Relaxed surfaces of InNiCu2 (Pmmn)

Miller indices refer to the conventional cell with roughly a = 5.3 Å, b = 4.2 Å, c = 4.8 Å. A slab's termination, or an adsorbate's site, needn't be the most stable one. Unless it was free, the lattice is the bulk crystal's, which may come from another functional.

A (010) slab (8 Cu, 4 In and 4 Ni atoms), relaxed in RPBE:
16
Lattice="4.8701 0 0 0 5.3858 0 0 0 20.9058" pbc="T T F"
In 3.158 0 6.922
Cu 0.731 1.382 7.207
Cu 0.731 4.004 7.207
Ni 3.323 2.693 7.297
Ni 1.524 0 9.311
Cu 4.145 1.333 9.339
Cu 4.145 4.052 9.339
In 1.737 2.693 9.413
In 3.133 0 11.493
Cu 0.725 1.359 11.567
Ni 3.346 2.693 11.595
Cu 0.725 4.026 11.567
Ni 1.547 0 13.609
Cu 4.139 1.311 13.699
Cu 4.139 4.075 13.699
In 1.712 2.693 13.984

A (010) slab with H added as an adsorbate (16 Cu, 1 H, 8 In and 8 Ni atoms), relaxed in RPBE with the first 16 atoms held:
33
Lattice="4.8701 5.3858 0 -4.8701 5.3858 0 0 0 20.9058" pbc="T T F"
In -1.712 5.386 5.672
In 3.158 5.386 5.672
Cu 0.731 1.382 5.957
Ni -1.547 2.693 6.047
Cu 0.731 4.004 5.957
Cu 0.731 6.767 5.957
Ni -1.547 8.079 6.047
Cu 0.731 9.39 5.957
Cu -0.725 1.333 8.089
Cu -0.725 4.052 8.089
Ni -3.346 5.386 8.061
Ni 1.524 5.386 8.061
Cu -0.725 6.719 8.089
Cu -0.725 9.438 8.089
In 1.737 2.693 8.163
In 1.737 8.079 8.163
In -1.727 5.386 10.229
In 3.143 5.386 10.215
Cu 0.712 1.348 10.327
Ni -1.512 2.685 10.34
Cu 0.751 4.043 10.336
Cu 0.751 6.73 10.336
Ni -1.512 8.087 10.34
Cu 0.712 9.424 10.327
Cu -0.694 4.087 12.437
Ni -3.252 5.386 12.352
Cu -0.694 6.685 12.438
Cu -0.758 1.297 12.491
Ni 1.711 5.386 12.451
Cu -0.758 9.474 12.491
In 1.706 2.653 12.703
In 1.706 8.119 12.704
H 3.157 5.387 13.3

A (010) slab with H added as an adsorbate (16 Cu, 1 H, 8 In and 8 Ni atoms), relaxed in RPBE with the first 16 atoms held:
33
Lattice="4.8701 5.3858 0 -4.8701 5.3858 0 0 0 20.9058" pbc="T T F"
In -1.712 5.386 5.672
In 3.158 5.386 5.672
Cu 0.731 1.382 5.957
Ni -1.547 2.693 6.047
Cu 0.731 4.004 5.957
Cu 0.731 6.767 5.957
Ni -1.547 8.079 6.047
Cu 0.731 9.39 5.957
Cu -0.725 1.333 8.089
Cu -0.725 4.052 8.089
Ni -3.346 5.386 8.061
Ni 1.524 5.386 8.061
Cu -0.725 6.719 8.089
Cu -0.725 9.438 8.089
In 1.737 2.693 8.163
In 1.737 8.079 8.163
In 3.131 5.386 10.249
Cu 0.73 1.365 10.302
Cu 0.713 4.032 10.303
In -1.752 5.386 10.254
Cu 0.713 6.739 10.303
Cu 0.73 9.407 10.302
Ni -1.514 2.671 10.362
Ni -1.514 8.1 10.362
Ni 1.494 5.386 12.345
Cu -0.747 4.07 12.449
Ni -3.307 5.386 12.428
Cu -0.747 6.702 12.449
Cu -0.704 1.32 12.473
Cu -0.704 9.451 12.473
In 1.738 2.728 12.71
In 1.738 8.044 12.71
H -4.733 5.386 13.3

A (010) slab with S added as an adsorbate (16 Cu, 8 In, 8 Ni and 1 S atoms), relaxed in RPBE with the first 16 atoms held:
33
Lattice="4.8701 5.3858 0 -4.8701 5.3858 0 0 0 20.9058" pbc="T T F"
In -1.712 5.386 5.672
In 3.158 5.386 5.672
Cu 0.731 1.382 5.957
Ni -1.547 2.693 6.047
Cu 0.731 4.004 5.957
Cu 0.731 6.767 5.957
Ni -1.547 8.079 6.047
Cu 0.731 9.39 5.957
Cu -0.725 1.333 8.089
Cu -0.725 4.052 8.089
Ni -3.346 5.386 8.061
Ni 1.524 5.386 8.061
Cu -0.725 6.719 8.089
Cu -0.725 9.438 8.089
In 1.737 2.693 8.163
In 1.737 8.079 8.163
In -1.739 5.386 10.218
Cu 0.723 1.352 10.329
Cu 0.714 4.023 10.298
In 3.127 5.386 10.258
Cu 0.714 6.748 10.298
Cu 0.723 9.419 10.329
Ni -1.532 2.675 10.379
Ni -1.532 8.097 10.379
Ni 1.428 5.386 12.344
Cu -0.759 4.071 12.449
Cu -0.759 6.7 12.449
Cu -0.752 1.382 12.491
Ni -3.099 5.386 12.475
Cu -0.752 9.389 12.491
In 1.713 2.747 12.699
In 1.713 8.025 12.699
S -4.665 5.386 13.994

A (010) slab with S added as an adsorbate (16 Cu, 8 In, 8 Ni and 1 S atoms), relaxed in RPBE with the first 16 atoms held:
33
Lattice="4.8701 5.3858 0 -4.8701 5.3858 0 0 0 20.9058" pbc="T T F"
In -1.712 5.386 5.672
In 3.158 5.386 5.672
Cu 0.731 1.382 5.957
Ni -1.547 2.693 6.047
Cu 0.731 4.004 5.957
Cu 0.731 6.767 5.957
Ni -1.547 8.079 6.047
Cu 0.731 9.39 5.957
Cu -0.725 1.333 8.089
Cu -0.725 4.052 8.089
Ni -3.346 5.386 8.061
Ni 1.524 5.386 8.061
Cu -0.725 6.719 8.089
Cu -0.725 9.438 8.089
In 1.737 2.693 8.163
In 1.737 8.079 8.163
In -1.73 5.386 10.208
Cu 0.71 1.334 10.32
Ni -1.489 2.677 10.326
Cu 0.737 4.047 10.334
In 3.133 5.386 10.282
Cu 0.737 6.725 10.334
Ni -1.489 8.094 10.326
Cu 0.71 9.437 10.32
Cu -0.729 4.089 12.436
Ni -3.176 5.386 12.358
Cu -0.729 6.683 12.436
Cu -0.691 1.348 12.519
Ni 1.56 5.386 12.495
Cu -0.691 9.423 12.519
In 1.726 2.657 12.676
In 1.726 8.115 12.676
S 3.149 5.386 14.032
